Relaxed structures: R-3m CuAlO2(01-12) on P63/mmc WSe2(0001)

4 cells of CuAlO2(01-12) on 7 of WSe2(0001), with [2-1-10] along [1-100]; the film is strained by +0.8% and −1.8% in the plane and +0.7% along its normal. The learned potential PET-MAD placed the film on the substrate, for up to three pairs of terminations. DFT then relaxed up to 6 Å on each side of the interface, with the rest of the substrate held and the rest of the film rigid, and the same atoms of each slab alone.

The interface (32 Al, 32 Cu, 64 O, 56 Se and 28 W atoms), relaxed in r2SCAN+rVV10:
212
Lattice="0 5.7146 0 -11.5476 -2.8573 0 0 0 57.6" pbc="T T F"
Se -9.892 -1.912 7.125
Se -11.541 0.946 7.125
Se -8.242 0.946 7.125
Se -4.942 0.946 7.125
Se -1.643 0.946 7.125
Se -6.592 3.803 7.125
Se -3.293 3.803 7.125
W -11.544 -0.959 8.788
W -8.245 -0.959 8.788
W -4.945 -0.959 8.788
W -9.894 1.898 8.788
W -6.595 1.898 8.788
W -3.296 1.898 8.788
W -1.646 4.755 8.788
Se -9.894 -1.912 10.448
Se -11.544 0.945 10.448
Se -8.245 0.945 10.448
Se -4.945 0.945 10.448
Se -1.646 0.945 10.448
Se -6.595 3.803 10.448
Se -3.296 3.802 10.448
Se -8.248 -0.952 13.764
Se -4.949 -0.952 13.764
Se -9.898 1.905 13.764
Se -6.599 1.905 13.764
Se -3.299 1.905 13.764
Se 0 1.905 13.764
Se -1.65 4.762 13.764
W -9.898 -1.905 15.431
W -8.248 0.952 15.431
W -4.949 0.952 15.431
W -1.65 0.952 15.431
W -6.599 3.81 15.431
W -3.299 3.81 15.431
W 0 3.81 15.431
Se -8.248 -0.952 17.097
Se -4.949 -0.952 17.097
Se -9.898 1.905 17.097
Se -6.599 1.905 17.097
Se -3.299 1.905 17.097
Se 0 1.905 17.097
Se -1.65 4.762 17.097
Se -9.898 -1.905 20.306
Se -8.248 0.952 20.306
Se -4.949 0.952 20.306
Se -1.65 0.952 20.306
Se -6.599 3.81 20.306
Se -3.299 3.81 20.306
Se 0 3.81 20.306
W -8.248 -0.952 21.972
W -4.949 -0.952 21.972
W -9.898 1.905 21.972
W -6.599 1.905 21.972
W -3.299 1.905 21.972
W 0 1.905 21.972
W -1.65 4.762 21.972
Se -9.898 -1.905 23.639
Se -8.248 0.952 23.639
Se -4.949 0.952 23.639
Se -1.65 0.952 23.639
Se -6.599 3.81 23.639
Se -3.299 3.81 23.639
Se 0 3.81 23.639
Se -9.898 0.001 26.862
Se -6.602 -0.001 26.874
Se -3.305 -0.002 26.864
Se -8.25 2.854 26.87
Se -4.948 2.857 26.866
Se -1.651 2.854 26.868
Se -0.001 5.712 26.868
W -8.258 -0.957 28.53
W -4.948 -0.953 28.534
W -11.544 -0.948 28.527
W -9.896 1.898 28.534
W -6.598 1.908 28.532
W -3.298 1.897 28.53
W -1.66 4.759 28.526
Se -9.895 -0.003 30.2
Se -6.614 -0.002 30.189
Se -3.303 -0.004 30.21
Se -0.011 0.003 30.165
Se -8.248 2.856 30.214
Se -4.937 2.858 30.177
Se -1.647 2.854 30.204
O -11.212 -1.452 32.841
O -11.214 1.396 32.832
O -5.44 1.402 32.832
O -5.439 4.256 32.837
Cu -9.448 -1.454 33.337
Cu -9.449 1.398 33.332
Cu -3.676 1.401 33.335
Cu -3.674 4.257 33.333
Al -6.4 -0.028 33.399
Al -0.615 -0.028 33.415
Al -6.395 2.829 33.417
Al -0.631 2.829 33.403
O -7.659 -1.458 33.797
O -7.659 1.401 33.797
O -1.886 1.396 33.797
O -1.885 4.261 33.797
O -6.096 -0.028 35.221
O -0.32 -0.029 35.228
O -6.095 2.828 35.229
O -0.324 2.829 35.223
Al -7.236 -1.456 35.705
Cu -10.108 -0.029 35.733
Cu -4.333 -0.029 35.733
Al -7.237 1.398 35.705
Al -1.463 1.4 35.705
Cu -10.105 2.828 35.738
Cu -4.332 2.828 35.738
Al -1.463 4.256 35.706
O -8.35 -0.029 36.241
O -2.575 -0.029 36.241
O -8.348 2.829 36.242
O -2.575 2.828 36.242
O -6.736 -1.458 37.547
O -6.736 1.398 37.547
O -0.963 1.399 37.547
O -0.963 4.256 37.547
Cu -10.744 -1.459 38.085
Al -7.858 -0.029 38.087
Al -2.084 -0.029 38.087
Cu -10.744 1.398 38.085
Cu -4.97 1.398 38.085
Al -7.858 2.828 38.087
Al -2.084 2.829 38.087
Cu -4.97 4.255 38.085
O -8.99 -1.449 38.623
O -8.99 1.408 38.623
O -3.216 1.408 38.623
O -3.216 4.266 38.623
O -7.397 -0.036 39.926
O -1.623 -0.036 39.926
O -7.397 2.821 39.926
O -1.623 2.821 39.926
Al -8.529 -1.457 40.461
Cu -11.415 -0.031 40.458
Cu -5.641 -0.031 40.458
Al -8.529 1.4 40.461
Al -2.755 1.4 40.461
Cu -11.415 2.827 40.458
Cu -5.641 2.827 40.458
Al -2.755 4.257 40.461
O -9.661 -0.02 40.996
O -3.887 -0.02 40.996
O -9.661 2.837 40.996
O -3.887 2.837 40.996
O -8.068 -1.464 42.3
O -8.068 1.393 42.3
O -2.294 1.393 42.3
O -2.294 4.25 42.3
Cu -6.312 -1.459 42.831
Al -9.199 -0.029 42.834
Al -3.425 -0.029 42.834
Cu -6.312 1.398 42.831
Cu -0.538 1.398 42.831
Al -9.199 2.828 42.834
Al -3.425 2.828 42.834
Cu -0.538 4.255 42.831
O -10.331 -1.449 43.369
O -10.331 1.408 43.369
O -4.557 1.408 43.369
O -4.557 4.266 43.369
O -8.738 -0.036 44.673
O -2.965 -0.036 44.673
O -8.738 2.821 44.673
O -2.965 2.821 44.673
Al -9.87 -1.457 45.207
Cu -6.982 -0.031 45.205
Cu -1.208 -0.031 45.205
Al -9.87 1.4 45.207
Al -4.096 1.4 45.207
Cu -6.982 2.827 45.205
Cu -1.208 2.827 45.205
Al -4.096 4.257 45.207
O -10.993 -0.028 45.742
O -5.219 -0.028 45.742
O -10.993 2.829 45.742
O -5.219 2.829 45.742
O -9.387 -1.458 47.048
O -9.387 1.399 47.048
O -3.613 1.399 47.048
O -3.613 4.257 47.048
Cu -7.631 -1.46 47.557
Al -10.499 -0.029 47.59
Al -4.725 -0.028 47.59
Cu -7.631 1.397 47.557
Cu -1.857 1.397 47.557
Al -10.499 2.829 47.59
Al -4.725 2.829 47.59
Cu -1.857 4.255 47.557
O -5.868 1.4 48.065
O -0.094 1.4 48.065
O -5.868 4.257 48.065
O -0.094 4.257 48.065
O -10.08 -0.03 49.499
O -4.306 -0.03 49.499
O -10.08 2.827 49.499
O -4.306 2.827 49.499
Al -11.354 -1.457 49.892
Al -11.354 1.4 49.892
Al -5.58 1.4 49.892
Al -5.58 4.258 49.892
Cu -8.283 -0.032 49.963
Cu -2.509 -0.032 49.963
Cu -8.283 2.825 49.963
Cu -2.509 2.825 49.963
O -6.519 -0.029 50.492
O -0.745 -0.029 50.492
O -6.519 2.828 50.492
O -0.745 2.828 50.492

The strained slab of R-3m CuAlO2(01-12) alone (32 Al, 32 Cu and 64 O atoms), relaxed in r2SCAN+rVV10:
128
Lattice="0 5.7146 0 -11.5476 -2.8573 0 0 0 30.72" pbc="T T F"
O -11.237 -1.461 6.516
O -11.237 1.397 6.516
O -5.463 1.397 6.516
O -5.463 4.254 6.516
Cu -9.478 -1.461 7.06
Al -6.398 -0.032 7.119
Al -0.625 -0.032 7.12
Cu -9.478 1.397 7.06
Cu -3.704 1.397 7.06
Al -6.398 2.826 7.12
Al -0.624 2.826 7.119
Cu -3.704 4.254 7.06
O -7.677 -1.46 7.509
O -7.678 1.397 7.509
O -1.904 1.398 7.509
O -1.904 4.254 7.509
O -6.107 -0.031 8.935
O -0.333 -0.031 8.935
O -6.107 2.826 8.935
O -0.334 2.826 8.935
Al -7.252 -1.46 9.414
Al -7.252 1.397 9.414
Al -1.478 1.397 9.414
Al -1.478 4.255 9.414
Cu -10.12 -0.031 9.451
Cu -4.346 -0.031 9.451
Cu -10.119 2.826 9.451
Cu -4.346 2.826 9.451
O -8.362 -0.031 9.955
O -2.587 -0.031 9.955
O -8.361 2.827 9.955
O -2.587 2.827 9.955
O -6.75 -1.46 11.259
O -6.75 1.397 11.259
O -0.976 1.397 11.259
O -0.976 4.254 11.259
Cu -10.759 -1.461 11.796
Al -7.873 -0.03 11.799
Al -2.099 -0.03 11.799
Cu -10.759 1.397 11.796
Cu -4.985 1.397 11.796
Al -7.873 2.827 11.799
Al -2.099 2.827 11.799
Cu -4.985 4.254 11.796
O -9.005 -1.45 12.335
O -9.005 1.407 12.335
O -3.231 1.407 12.335
O -3.231 4.264 12.335
O -7.412 -0.037 13.638
O -1.638 -0.037 13.638
O -7.412 2.82 13.638
O -1.638 2.82 13.638
Al -8.543 -1.459 14.172
Cu -11.429 -0.032 14.17
Cu -5.655 -0.032 14.17
Al -8.543 1.398 14.172
Al -2.769 1.399 14.172
Cu -11.429 2.825 14.17
Cu -5.655 2.825 14.17
Al -2.769 4.256 14.172
O -9.675 -0.022 14.708
O -3.901 -0.022 14.708
O -9.675 2.836 14.708
O -3.901 2.836 14.708
O -8.082 -1.466 16.011
O -8.082 1.391 16.011
O -2.309 1.391 16.011
O -2.309 4.249 16.011
Cu -6.326 -1.461 16.543
Al -9.214 -0.03 16.546
Al -3.44 -0.03 16.546
Cu -6.326 1.397 16.543
Cu -0.552 1.397 16.543
Al -9.214 2.827 16.546
Al -3.44 2.827 16.546
Cu -0.552 4.254 16.543
O -10.346 -1.45 17.081
O -10.346 1.407 17.081
O -4.572 1.407 17.081
O -4.572 4.264 17.081
O -8.753 -0.037 18.385
O -2.979 -0.037 18.385
O -8.753 2.82 18.385
O -2.979 2.82 18.385
Al -9.884 -1.459 18.919
Cu -6.997 -0.032 18.916
Cu -1.223 -0.032 18.916
Al -9.884 1.399 18.919
Al -4.111 1.399 18.919
Cu -6.997 2.825 18.916
Cu -1.223 2.825 18.916
Al -4.111 4.256 18.919
O -11.007 -0.03 19.454
O -5.233 -0.03 19.454
O -11.007 2.828 19.454
O -5.233 2.828 19.454
O -9.401 -1.459 20.76
O -9.401 1.398 20.76
O -3.627 1.398 20.76
O -3.627 4.255 20.76
Cu -7.645 -1.462 21.268
Al -10.513 -0.03 21.302
Al -4.739 -0.03 21.302
Cu -7.645 1.396 21.268
Cu -1.871 1.396 21.268
Al -10.513 2.827 21.302
Al -4.739 2.827 21.302
Cu -1.871 4.253 21.268
O -5.883 1.398 21.777
O -0.109 1.398 21.777
O -5.883 4.256 21.777
O -0.109 4.256 21.777
O -10.094 -0.031 23.211
O -4.32 -0.031 23.211
O -10.094 2.826 23.211
O -4.32 2.826 23.211
Al -11.369 -1.458 23.604
Al -11.369 1.399 23.604
Al -5.595 1.399 23.604
Al -5.595 4.256 23.604
Cu -8.297 -0.033 23.675
Cu -2.523 -0.033 23.675
Cu -8.297 2.824 23.675
Cu -2.523 2.824 23.675
O -6.534 -0.031 24.203
O -0.76 -0.03 24.203
O -6.534 2.827 24.203
O -0.76 2.827 24.203
